Relaxed crystal structures

Sc4Mg3Cu (P4/mmm), relaxed in PBEsol:
{"group": "P4/mmm", "cell": {"a": 3.243, "c": 16.181}, "sites": [["Sc", "2g", 0, 0, 0.1347], ["Sc", "2g", 0, 0, 0.4048], ["Mg", "1c", 0.5, 0.5, 0], ["Mg", "2h", 0.5, 0.5, 0.2674], ["Cu", "1d", 0.5, 0.5, 0.5]]}

Sc4Mg3Cu (Im-3m), relaxed in r2SCAN:
{"group": "Im-3m", "cell": {"a": 6.996}, "sites": [["Sc", "8c", 0.25, 0.25, 0.25], ["Mg", "6b", 0, 0.5, 0.5], ["Cu", "2a", 0, 0, 0]]}
